Relaxed structures from a DFT study of interstitial H near the interface of SiO2 on the polar faces of 4H-SiC

They can include metastable forms and reference structures, such as a clean host or a free molecule. Learned potentials proposed many of the starting structures, and made any amorphous part.

A periodic cell (C91H9O63Si120, net moment 1 μB), relaxed in r2SCAN:
283
Lattice="11.0972 0 0 -0.4268 11.089 0 -0.8096 0.6209 25.9901" pbc="T T T"
C 4.061 4.642 0.497
C 4.931 1.642 0.638
C 3.171 7.633 0.619
C 7.96 1.048 0.725
C 1.886 2.389 0.749
C 0.971 5.309 0.717
C 6.158 6.87 0.69
C 8.276 9.034 0.693
C 2.317 10.567 0.748
C 10.85 0.118 0.753
C 10.013 3.059 0.775
C 7.032 3.897 0.767
C 9.182 6.074 0.807
C 0.183 8.296 0.792
C 5.303 9.823 0.774
Si 3.625 2.905 1.225
Si 2.754 5.86 1.161
Si 6.595 2.182 1.338
Si 5.738 5.137 1.285
Si 7.853 7.328 1.344
Si 4.878 8.092 1.324
Si 1.896 8.825 1.333
Si 7.033 10.328 1.26
Si 1.459 0.669 1.369
Si 0.606 3.586 1.372
Si 8.737 4.324 1.381
Si -0.225 6.593 1.425
Si 9.983 9.506 1.367
Si 4.033 11.05 1.352
Si 9.633 1.372 1.484
C 2.752 5.85 3.116
C 1.469 0.676 3.249
C 6.595 2.158 3.225
C 3.621 2.906 3.153
C 5.73 5.119 3.186
C 7.876 7.327 3.226
C 4.88 8.079 3.208
C 1.906 8.812 3.222
C 10.001 9.528 3.249
C 7.035 10.319 3.182
C 4.036 11.043 3.232
C 9.602 1.395 3.319
C 0.62 3.617 3.251
C 8.736 4.364 3.254
C -0.22 6.579 3.278
Si 3.186 1.186 3.847
Si 5.311 3.394 3.834
Si 2.342 4.133 3.812
Si 7.439 5.602 3.847
Si 4.45 6.349 3.816
Si 1.498 7.079 3.841
Si 6.593 8.579 3.829
Si 6.172 0.437 3.852
Si 0.211 1.903 3.909
Si 8.299 2.64 3.881
Si 10.446 4.851 3.881
Si 9.583 7.811 3.879
Si 3.608 9.314 3.856
Si 0.62 10.034 3.87
Si 8.727 10.759 3.889
C 6.172 0.426 5.747
C 5.316 3.389 5.737
C 2.347 4.133 5.725
C 7.444 5.605 5.739
C 4.457 6.352 5.722
C 1.496 7.079 5.737
C 6.593 8.575 5.73
C 3.187 1.181 5.75
C 0.202 1.906 5.783
C 8.299 2.64 5.762
C 10.445 4.857 5.76
C 9.587 7.815 5.762
C 3.61 9.312 5.751
C 0.623 10.037 5.764
C 8.726 10.764 5.77
Si 1.483 0.678 6.391
Si 9.581 1.405 6.38
Si 6.588 2.147 6.374
Si 3.616 2.901 6.38
Si 0.643 3.637 6.372
Si 8.73 4.37 6.366
Si 5.733 5.12 6.357
Si 2.766 5.852 6.375
Si -0.214 6.585 6.363
Si 7.867 7.337 6.359
Si 4.888 8.076 6.367
Si 1.91 8.804 6.378
Si 10.012 9.54 6.391
Si 7.018 10.287 6.391
Si 4.04 11.034 6.384
C 8.735 4.37 8.242
C 5.732 5.123 8.242
C -0.209 6.59 8.239
C 7.865 7.346 8.237
C 1.48 0.682 8.278
C 9.58 1.403 8.253
C 6.585 2.138 8.259
C 3.619 2.895 8.281
C 0.65 3.639 8.251
C 2.766 5.851 8.275
C 4.892 8.076 8.265
C 1.909 8.802 8.266
C 10.013 9.545 8.275
C 7.018 10.293 8.285
C 4.037 11.029 8.283
Si 10.044 3.121 8.845
Si 6.999 3.871 8.839
Si 9.165 6.126 8.825
Si 7.878 0.93 8.917
Si 4.887 1.66 8.938
Si 1.915 2.411 8.918
Si 4.04 4.618 8.917
Si 1.059 5.357 8.905
Si 6.169 6.843 8.892
Si 3.195 7.576 8.913
Si 0.2 8.309 8.892
Si 8.299 9.06 8.908
Si 5.315 9.796 8.926
Si 2.326 10.529 8.898
Si -0.66 11.276 8.899
C 10.06 3.114 10.704
C 6.993 3.861 10.692
C 9.164 6.135 10.674
C 7.888 0.942 10.83
C 1.915 2.418 10.826
C 4.048 4.618 10.826
C 1.062 5.355 10.816
C 6.172 6.844 10.792
C 3.202 7.578 10.822
C 0.194 8.3 10.78
C 8.296 9.066 10.808
C 5.315 9.801 10.84
C 2.307 10.523 10.775
C -0.663 11.282 10.789
C 4.883 1.651 10.874
Si 8.741 4.369 11.109
Si 1.473 0.684 11.403
Si 9.607 1.443 11.443
Si 5.781 5.105 11.4
Si -0.252 6.57 11.393
Si 7.887 7.318 11.399
Si 1.893 8.799 11.411
Si 10.023 9.553 11.396
Si 3.987 10.992 11.45
Si 6.611 2.175 11.455
Si 3.611 2.908 11.502
Si 0.614 3.635 11.453
Si 2.775 5.853 11.457
Si 4.911 8.075 11.475
Si 7.026 10.312 11.468
C 8.771 4.373 12.833
C 1.478 0.686 13.262
C 5.829 5.101 13.284
C -0.274 6.541 13.294
C 7.91 7.296 13.299
C 1.864 8.772 13.286
C 10.056 9.556 13.266
C 3.84 10.908 13.342
C 9.63 1.476 13.394
C 6.668 2.269 13.37
C 0.588 3.643 13.408
C 2.8 5.868 13.366
C 4.934 8.077 13.427
C 7.091 10.305 13.363
C 3.603 2.924 13.467
H 4.872 11.104 13.587
Si 7.658 5.458 13.811
Si 8.412 2.914 13.902
Si 10.224 4.816 13.855
Si 4.571 6.315 13.939
Si 1.42 7.065 13.898
Si 9.615 7.82 13.855
Si 0.642 10.047 13.886
Si 3.146 1.162 13.972
Si 0.245 1.892 13.981
Si 5.362 3.433 13.974
Si 2.267 4.204 14.047
Si 6.68 8.563 13.994
Si 3.516 9.178 14.033
Si 8.82 10.79 13.951
Si 6.924 0.722 14.335
C 8.761 4.435 15.163
H 1.262 7.137 15.346
O 9.565 7.925 15.492
O 0.699 10.219 15.533
O 5.951 0.489 15.621
O 2.95 1.062 15.606
O 0.419 1.663 15.648
O 5.515 3.63 15.612
O 4.79 6.167 15.574
O 7.021 8.599 15.626
O 8.842 10.499 15.585
O 1.999 4.483 15.665
O 3.305 8.923 15.657
Si 1.527 0.56 16.227
H 8.748 4.474 16.249
Si 8.536 9 16.151
Si 5.177 4.914 16.541
H 10.345 1.756 17.059
Si 2.388 5.128 17.108
O 2.427 6.744 17.117
Si 3.061 8.241 17.123
Si 6.155 0.771 17.206
O 7.377 1.813 17.363
O 3.868 4.563 17.426
O 6.26 5.278 17.68
O 8.777 8.957 17.723
O 4.815 1.459 17.8
O 4.526 8.181 17.795
O 1.209 11.512 17.829
O 9.965 1.535 17.921
O 6.043 10.42 17.883
O 2.077 9.11 18.073
O 1.478 4.574 18.328
Si 8.574 2.166 18.395
O 8.703 3.785 18.545
Si 5.556 9.071 18.649
O 8.929 6.489 18.724
Si 1.463 10.332 18.943
Si 8.382 7.999 18.959
O 6.769 8.085 19.051
Si 4.51 2.227 19.2
O 2.947 2.598 19.324
Si 5.852 5.049 19.274
O 5.444 3.498 19.453
Si 8.673 5.088 19.51
O 0.045 10.024 19.646
Si 1.842 3.713 19.667
H 4.805 5.955 19.734
O 8.149 1.451 19.785
O 4.829 9.557 19.993
O 0.481 3.018 20.205
O 7.196 5.241 20.158
O 2.486 10.673 20.177
O 4.941 1.173 20.338
O 9.028 8.605 20.297
O 9.766 4.891 20.676
Si 4.035 10.764 20.693
Si 10.082 9.709 20.825
O 2.404 4.666 20.881
Si 8.654 1.174 21.289
Si -0.55 3.622 21.316
O 9.254 11.007 21.322
O 9.488 2.494 21.744
O 1.04 6.715 21.755
O -0.231 9.047 22.079
O 7.334 0.925 22.212
Si 1.633 5.264 22.183
O 4.505 10.653 22.241
O 0.39 4.236 22.51
Si 0.188 7.657 22.76
Si 5.609 11.52 23.073
O 9.957 6.817 23.202
O 2.524 5.524 23.509
O 5.211 1.576 23.827
O 1.139 7.93 24.048
O 8.832 4.471 24.091
O 4.103 3.71 24.214
O 9.769 2.043 24.313
O 5.078 5.998 24.302
O 3.935 8.19 24.261
O 6.677 8.255 24.269
O 2.388 10.126 24.327
O 8.704 10.387 24.324
O 6.154 10.66 24.314
O -0.003 11.243 24.325
O 2.614 1.595 24.359
Si 9.587 5.889 24.466
Si 3.676 5.186 24.602
Si 4.068 2.215 24.745
Si 5.321 7.521 24.812
Si 2.442 8.571 24.761
Si 7.315 9.678 24.832
Si 1.497 11.328 24.896
Si 9.631 11.635 24.88
Si 8.798 3.132 25.038
O 7.445 2.15 25.316
O -0.095 5.676 25.276
O 8.543 6.773 25.348
H 0.995 3.022 25.643
H 6.255 4.506 25.663
H -0.646 8.871 25.687
H 4.459 10.454 25.672

A periodic cell (C91H9O63Si120, charge +1), relaxed in HSE06:
283
Lattice="11.0972 0 0 -0.4268 11.089 0 -0.8096 0.6209 25.9901" pbc="T T T"
C 4.057 4.647 0.51
C 3.166 7.638 0.634
C 7.962 1.06 0.741
C 4.932 1.647 0.658
C 0.968 5.313 0.73
C 6.153 6.877 0.71
C 8.272 9.044 0.713
C 10.849 0.127 0.779
C 1.885 2.395 0.771
C 10.012 3.065 0.801
C 7.03 3.904 0.787
C 9.183 6.082 0.812
C 0.181 8.304 0.814
C 5.303 9.831 0.791
C 2.316 10.575 0.77
Si 3.626 2.911 1.239
Si 2.75 5.865 1.174
Si 5.734 5.143 1.297
Si 4.874 8.1 1.336
Si 1.894 8.833 1.349
Si 7.033 10.341 1.276
Si 1.458 0.675 1.389
Si 6.595 2.189 1.357
Si 0.605 3.593 1.392
Si 8.735 4.333 1.396
Si -0.227 6.598 1.441
Si 7.852 7.335 1.354
Si 9.98 9.513 1.385
Si 4.032 11.057 1.368
Si 9.632 1.379 1.506
C 2.75 5.857 3.128
C 6.593 2.166 3.244
C 3.62 2.912 3.168
C 5.726 5.126 3.199
C 7.875 7.333 3.238
C 4.876 8.087 3.221
C 1.905 8.82 3.238
C 7.033 10.327 3.197
C 4.034 11.05 3.248
C 1.468 0.682 3.269
C 9.601 1.402 3.341
C 0.619 3.623 3.27
C 8.735 4.372 3.269
C -0.222 6.586 3.295
C 9.999 9.535 3.266
Si 5.309 3.402 3.841
Si 2.341 4.14 3.82
Si 4.447 6.356 3.82
Si 1.497 7.086 3.849
Si 6.591 8.586 3.832
Si 6.17 0.443 3.861
Si 3.185 1.193 3.857
Si 0.211 1.909 3.922
Si 8.298 2.647 3.89
Si 10.445 4.858 3.891
Si 7.436 5.609 3.852
Si 9.581 7.818 3.887
Si 3.606 9.322 3.864
Si 0.618 10.04 3.88
Si 8.725 10.764 3.899
C 5.313 3.396 5.744
C 2.344 4.141 5.733
C 7.442 5.611 5.746
C 4.453 6.359 5.727
C 1.494 7.088 5.747
C 6.589 8.581 5.735
C 6.17 0.432 5.756
C 3.185 1.188 5.762
C 0.202 1.911 5.798
C 8.297 2.647 5.772
C 10.444 4.864 5.771
C 9.584 7.822 5.771
C 3.607 9.32 5.762
C 0.622 10.044 5.777
C 8.723 10.769 5.782
Si 1.483 0.683 6.398
Si 9.579 1.41 6.379
Si 6.586 2.153 6.37
Si 3.614 2.909 6.379
Si 0.641 3.644 6.373
Si 8.728 4.377 6.365
Si 5.729 5.127 6.352
Si 2.763 5.859 6.374
Si -0.215 6.593 6.363
Si 7.864 7.343 6.354
Si 4.885 8.082 6.362
Si 1.908 8.813 6.382
Si 10.01 9.546 6.393
Si 7.015 10.293 6.39
Si 4.037 11.042 6.385
C 8.733 4.375 8.246
C 5.728 5.13 8.239
C -0.211 6.599 8.243
C 7.862 7.351 8.234
C 1.482 0.686 8.293
C 9.579 1.407 8.255
C 6.583 2.144 8.257
C 3.615 2.904 8.283
C 0.647 3.645 8.255
C 2.76 5.859 8.276
C 4.887 8.081 8.264
C 1.908 8.814 8.279
C 10.012 9.553 8.281
C 7.015 10.297 8.287
C 4.037 11.038 8.29
Si 10.042 3.122 8.839
Si 6.995 3.877 8.822
Si 9.162 6.134 8.812
Si 7.877 0.936 8.906
Si 4.886 1.673 8.927
Si 1.912 2.419 8.915
Si 4.035 4.628 8.905
Si 1.053 5.362 8.899
Si 6.165 6.849 8.877
Si 3.189 7.581 8.902
Si 0.198 8.318 8.89
Si 8.298 9.064 8.894
Si 5.311 9.799 8.911
Si 2.332 10.538 8.907
Si -0.663 11.284 8.9
C 10.054 3.11 10.703
C 6.987 3.869 10.675
C 9.159 6.142 10.662
C 7.882 0.941 10.821
C 1.911 2.428 10.825
C 4.041 4.632 10.816
C 1.051 5.359 10.813
C 6.166 6.848 10.781
C 3.192 7.581 10.817
C 0.194 8.312 10.786
C 8.298 9.065 10.794
C 5.313 9.795 10.83
C 2.33 10.536 10.809
C -0.664 11.293 10.795
C 4.886 1.675 10.865
Si 8.736 4.375 11.078
Si 1.473 0.696 11.398
Si 9.591 1.444 11.446
Si 6.618 2.191 11.433
Si 0.603 3.637 11.445
Si 5.776 5.109 11.372
Si 2.761 5.857 11.44
Si -0.263 6.576 11.375
Si 7.883 7.32 11.376
Si 4.897 8.069 11.442
Si 1.896 8.806 11.396
Si 10.016 9.563 11.385
Si 7.027 10.3 11.432
Si 4.03 11.018 11.436
Si 3.601 2.929 11.484
C 8.747 4.366 12.802
C 1.485 0.698 13.258
C 5.834 5.088 13.255
C -0.311 6.539 13.277
C 7.894 7.294 13.275
C 1.84 8.777 13.289
C 10.025 9.577 13.258
C 7.022 10.303 13.326
C 4.085 11.215 13.342
C 9.588 1.471 13.43
C 6.66 2.235 13.369
C 0.563 3.642 13.4
C 2.776 5.88 13.356
C 4.927 8.028 13.413
C 3.582 2.986 13.451
Si 10.193 4.806 13.835
Si 7.65 5.458 13.786
Si 9.588 7.836 13.837
Si 8.379 2.918 13.867
Si 4.567 6.247 13.923
Si 1.363 7.031 13.893
Si 0.615 10.073 13.888
Si 8.74 10.791 13.93
Si 6.256 0.526 13.958
Si 3.138 1.254 13.951
Si 0.226 1.89 13.993
Si 5.363 3.435 13.957
Si 2.235 4.219 14.036
Si 6.674 8.55 13.971
Si 3.437 8.797 14.125
H 3.977 10.461 14.164
C 8.729 4.432 15.125
H 1.239 7.109 15.346
O 9.541 7.955 15.465
O 0.696 10.219 15.526
O 6.057 0.447 15.562
O 2.973 1.027 15.57
O 0.452 1.664 15.649
O 5.527 3.626 15.584
O 4.766 6.13 15.552
O 6.994 8.575 15.594
O 8.742 10.518 15.556
O 1.971 4.474 15.65
O 3.258 8.747 15.712
Si 8.495 9.011 16.131
Si 1.548 0.55 16.22
H 8.714 4.47 16.21
Si 5.168 4.888 16.533
Si 6.208 0.73 17.142
H 10.409 1.795 17.103
Si 2.365 5.051 17.12
O 2.375 6.667 17.175
Si 3.018 8.141 17.237
O 7.459 1.726 17.321
O 3.858 4.511 17.394
O 4.884 1.461 17.731
O 6.241 5.273 17.663
O 8.755 8.943 17.693
O 6.002 10.364 17.83
O 1.26 11.477 17.812
O 10.023 1.543 17.949
O 4.492 8.129 17.86
O 2.028 9.056 18.106
O 1.475 4.47 18.327
Si 8.605 2.141 18.386
O 8.693 3.767 18.481
O 8.947 6.469 18.698
Si 5.559 9.04 18.659
Si 8.393 7.976 18.935
O 6.78 8.057 19.026
Si 1.466 10.32 18.961
Si 4.561 2.193 19.149
O 3.001 2.563 19.312
Si 5.877 5.019 19.267
O 5.486 3.465 19.413
Si 8.7 5.055 19.469
Si 1.876 3.648 19.683
H 4.825 5.908 19.75
O 0.05 10.058 19.666
O 8.173 1.452 19.78
O 4.87 9.53 20.015
O 7.231 5.214 20.128
O 0.534 2.937 20.235
O 2.521 10.646 20.16
O 4.993 1.126 20.266
O 9.051 8.589 20.257
O 9.808 4.821 20.609
Si 4.066 10.748 20.684
Si 10.079 9.693 20.827
O 2.415 4.641 20.87
Si 8.657 1.16 21.289
Si -0.518 3.575 21.305
O 9.224 10.969 21.323
O 9.516 2.459 21.748
O 1.053 6.694 21.759
O -0.234 9.013 22.066
O 7.33 0.936 22.204
Si 1.647 5.241 22.176
O 4.509 10.679 22.235
O 0.403 4.217 22.492
Si 0.201 7.635 22.763
Si 5.615 11.533 23.077
O 9.976 6.796 23.218
O 2.533 5.494 23.504
O 5.215 1.577 23.842
O 1.154 7.925 24.043
O 8.829 4.475 24.127
O 4.127 3.713 24.243
O 9.756 2.047 24.34
O 5.071 6.011 24.321
O 3.935 8.204 24.284
O 6.676 8.261 24.301
O 2.374 10.131 24.348
O 6.163 10.665 24.309
O 2.623 1.6 24.384
O 8.709 10.393 24.357
O -0.004 11.264 24.351
Si 9.591 5.888 24.491
Si 3.679 5.186 24.612
Si 4.077 2.217 24.763
Si 5.315 7.531 24.832
Si 2.439 8.578 24.774
Si 7.315 9.687 24.849
Si 1.496 11.339 24.918
Si 9.63 11.644 24.907
Si 8.794 3.136 25.068
O -0.099 5.68 25.31
O 7.444 2.158 25.356
O 8.556 6.779 25.372
H 0.993 3.023 25.667
H 6.251 4.512 25.683
H -0.648 8.881 25.71
H 4.462 10.463 25.689

A periodic cell (C91H9O63Si120, net moment 1 μB), relaxed in HSE06:
283
Lattice="11.0972 0 0 -0.4268 11.089 0 -0.8096 0.6209 25.9901" pbc="T T T"
C 4.056 4.654 0.507
C 3.166 7.643 0.634
C 7.962 1.065 0.74
C 4.93 1.654 0.66
C 0.968 5.318 0.729
C 6.154 6.882 0.708
C 8.273 9.048 0.712
C 10.85 0.131 0.777
C 1.885 2.4 0.769
C 10.013 3.07 0.8
C 7.03 3.909 0.784
C 9.183 6.086 0.81
C 0.182 8.309 0.812
C 5.303 9.837 0.789
C 2.317 10.579 0.769
Si 3.625 2.918 1.242
Si 2.749 5.871 1.177
Si 5.734 5.148 1.296
Si 4.874 8.105 1.337
Si 7.033 10.345 1.278
Si 1.458 0.68 1.39
Si 6.596 2.194 1.358
Si 0.605 3.597 1.393
Si 8.736 4.338 1.396
Si -0.227 6.603 1.442
Si 7.852 7.339 1.355
Si 1.894 8.837 1.351
Si 9.981 9.518 1.386
Si 4.032 11.062 1.37
Si 9.632 1.383 1.507
C 2.75 5.862 3.126
C 6.595 2.17 3.24
C 3.62 2.918 3.165
C 5.727 5.131 3.195
C 7.875 7.338 3.235
C 4.877 8.091 3.219
C 1.905 8.824 3.236
C 7.034 10.331 3.195
C 4.035 11.055 3.245
C 1.469 0.686 3.266
C 9.603 1.406 3.338
C 0.619 3.627 3.268
C 8.735 4.376 3.265
C -0.222 6.591 3.293
C 10 9.54 3.264
Si 5.31 3.407 3.842
Si 2.341 4.146 3.821
Si 4.447 6.36 3.822
Si 6.591 8.591 3.836
Si 6.171 0.447 3.862
Si 3.185 1.198 3.858
Si 0.211 1.913 3.923
Si 8.3 2.652 3.89
Si 10.445 4.863 3.892
Si 7.437 5.614 3.853
Si 1.497 7.091 3.852
Si 9.581 7.822 3.89
Si 3.607 9.326 3.867
Si 0.619 10.044 3.883
Si 8.726 10.768 3.902
C 5.315 3.401 5.738
C 2.344 4.147 5.728
C 7.444 5.615 5.742
C 4.454 6.363 5.724
C 1.495 7.093 5.744
C 6.59 8.585 5.733
C 6.172 0.436 5.751
C 3.186 1.192 5.756
C 0.204 1.915 5.794
C 8.301 2.651 5.766
C 10.445 4.869 5.768
C 9.585 7.826 5.77
C 3.608 9.323 5.759
C 0.623 10.048 5.775
C 8.726 10.772 5.78
Si 1.484 0.686 6.401
Si 9.581 1.413 6.382
Si 6.59 2.158 6.367
Si 3.613 2.914 6.376
Si 0.642 3.647 6.375
Si 8.73 4.381 6.367
Si 5.731 5.132 6.354
Si 2.764 5.865 6.378
Si -0.215 6.599 6.367
Si 7.864 7.347 6.36
Si 4.885 8.086 6.368
Si 1.909 8.817 6.388
Si 10.012 9.549 6.399
Si 7.016 10.296 6.394
Si 4.039 11.046 6.387
C 6.591 2.15 8.243
C 0.648 3.646 8.25
C 8.737 4.379 8.242
C 5.73 5.136 8.234
C -0.21 6.604 8.241
C 7.861 7.354 8.234
C 1.483 0.689 8.289
C 9.581 1.409 8.252
C 3.613 2.911 8.266
C 2.76 5.864 8.274
C 4.887 8.085 8.262
C 1.911 8.817 8.277
C 10.015 9.553 8.282
C 7.017 10.299 8.283
C 4.038 11.044 8.282
Si 10.044 3.124 8.841
Si 6.997 3.882 8.823
Si 9.164 6.137 8.817
Si 7.878 0.938 8.908
Si 4.891 1.688 8.911
Si 1.914 2.421 8.916
Si 4.038 4.63 8.902
Si 1.052 5.364 8.9
Si 6.163 6.854 8.889
Si 3.191 7.587 8.916
Si 0.204 8.32 8.903
Si 8.3 9.066 8.901
Si 5.312 9.803 8.917
Si 2.335 10.54 8.914
Si -0.66 11.285 8.906
C 10.056 3.108 10.7
C 6.992 3.875 10.669
C 9.161 6.143 10.662
C 7.883 0.941 10.817
C 4.896 1.705 10.815
C 1.914 2.426 10.821
C 4.046 4.631 10.8
C 1.045 5.355 10.801
C 6.161 6.855 10.788
C 3.194 7.581 10.824
C 0.205 8.313 10.795
C 8.3 9.064 10.794
C 5.31 9.806 10.821
C 2.338 10.54 10.805
C -0.662 11.29 10.796
Si 8.739 4.375 11.08
Si 1.479 0.689 11.404
Si 9.593 1.44 11.449
Si 6.619 2.194 11.429
Si 0.605 3.633 11.447
Si 5.774 5.111 11.38
Si 2.759 5.843 11.428
Si -0.259 6.574 11.384
Si 7.88 7.319 11.384
Si 1.912 8.811 11.437
Si 10.02 9.558 11.394
Si 7.022 10.297 11.436
Si 4.043 11.069 11.41
Si 3.608 2.93 11.478
Si 4.892 8.084 11.478
C 8.744 4.353 12.801
C 1.487 0.681 13.262
C 5.828 5.074 13.259
C 2.764 5.821 13.305
C -0.311 6.52 13.28
C 7.897 7.283 13.278
C 1.839 8.761 13.32
C 10.022 9.567 13.262
C 7.02 10.292 13.325
C 4.097 11.235 13.271
C 9.588 1.458 13.429
C 6.658 2.216 13.362
C 3.587 2.958 13.442
C 0.558 3.623 13.401
C 4.934 8.025 13.427
H 3.899 10.232 13.644
Si 10.19 4.793 13.832
Si 7.642 5.445 13.781
Si 9.594 7.82 13.837
Si 6.22 0.498 13.943
Si 3.163 1.209 13.937
Si 8.371 2.902 13.859
Si 5.362 3.418 13.948
Si 4.538 6.251 13.918
Si 1.388 7.002 13.891
Si 0.624 10.048 13.891
Si 8.733 10.779 13.925
Si 0.231 1.871 13.995
Si 2.242 4.191 14.012
Si 6.662 8.537 13.966
Si 3.358 8.477 14.334
C 8.724 4.415 15.12
H 1.226 7.046 15.346
O 4.783 6.112 15.55
O 9.543 7.946 15.468
O 0.676 10.211 15.532
O 6.056 0.444 15.556
O 2.978 1.02 15.563
O 5.523 3.6 15.583
O 2.002 4.467 15.636
O 6.994 8.563 15.593
O 8.738 10.513 15.556
O 0.454 1.652 15.656
O 3.264 8.947 15.887
Si 8.492 9.003 16.121
Si 1.563 0.534 16.21
H 8.707 4.452 16.205
Si 5.178 4.871 16.521
Si 6.192 0.713 17.13
H 10.401 1.753 17.087
Si 2.384 5.063 17.098
O 2.389 6.679 17.167
O 7.444 1.709 17.335
Si 3.006 8.164 17.308
O 3.87 4.516 17.402
O 4.876 1.45 17.738
O 6.255 5.259 17.654
O 8.753 8.942 17.688
O 5.979 10.349 17.832
O 1.284 11.453 17.808
O 10.018 1.538 17.947
O 4.469 8.097 17.97
O 1.986 9.001 18.231
O 1.485 4.484 18.31
Si 8.599 2.132 18.381
O 8.691 3.759 18.487
O 8.946 6.47 18.699
Si 5.557 9.04 18.691
Si 8.399 7.981 18.932
Si 1.464 10.331 18.991
Si 4.561 2.197 19.144
O 6.791 8.068 19.056
O 3.001 2.57 19.314
Si 5.877 5.02 19.251
O 5.487 3.467 19.412
Si 8.694 5.054 19.463
Si 1.879 3.664 19.663
H 4.827 5.91 19.736
O 0.042 10.132 19.71
O 8.179 1.451 19.787
O 7.226 5.214 20.125
O 4.902 9.562 20.057
O 0.536 2.956 20.22
O 2.527 10.67 20.185
O 4.996 1.15 20.282
O 9.076 8.59 20.25
O 9.799 4.826 20.61
Si 4.072 10.772 20.7
Si 10.072 9.708 20.842
O 2.415 4.655 20.859
Si 8.654 1.17 21.297
Si -0.515 3.583 21.294
O 9.193 10.961 21.358
O 9.531 2.461 21.748
O 1.051 6.705 21.756
O -0.24 9.023 22.081
O 7.327 0.969 22.218
Si 1.648 5.251 22.165
O 4.5 10.711 22.258
O 0.406 4.226 22.484
Si 0.199 7.641 22.764
Si 5.617 11.554 23.089
O 9.975 6.799 23.218
O 2.533 5.506 23.495
O 5.227 1.596 23.866
O 1.153 7.925 24.045
O 8.83 4.478 24.126
O 4.112 3.72 24.241
O 9.76 2.052 24.34
O 5.069 6.016 24.319
O 3.933 8.208 24.283
O 6.673 8.269 24.299
O 2.371 10.133 24.347
O 6.167 10.675 24.312
O 2.625 1.601 24.383
O 8.71 10.396 24.359
O -0.003 11.269 24.35
Si 9.591 5.892 24.49
Si 3.673 5.195 24.609
Si 4.073 2.227 24.771
Si 5.314 7.536 24.832
Si 2.437 8.581 24.776
Si 7.315 9.693 24.851
Si 1.496 11.341 24.918
Si 9.631 11.648 24.907
Si 8.797 3.139 25.069
O -0.099 5.684 25.309
O 7.45 2.16 25.356
O 8.554 6.782 25.369
H 0.993 3.028 25.665
H 6.252 4.516 25.68
H -0.648 8.886 25.708
H 4.464 10.469 25.687
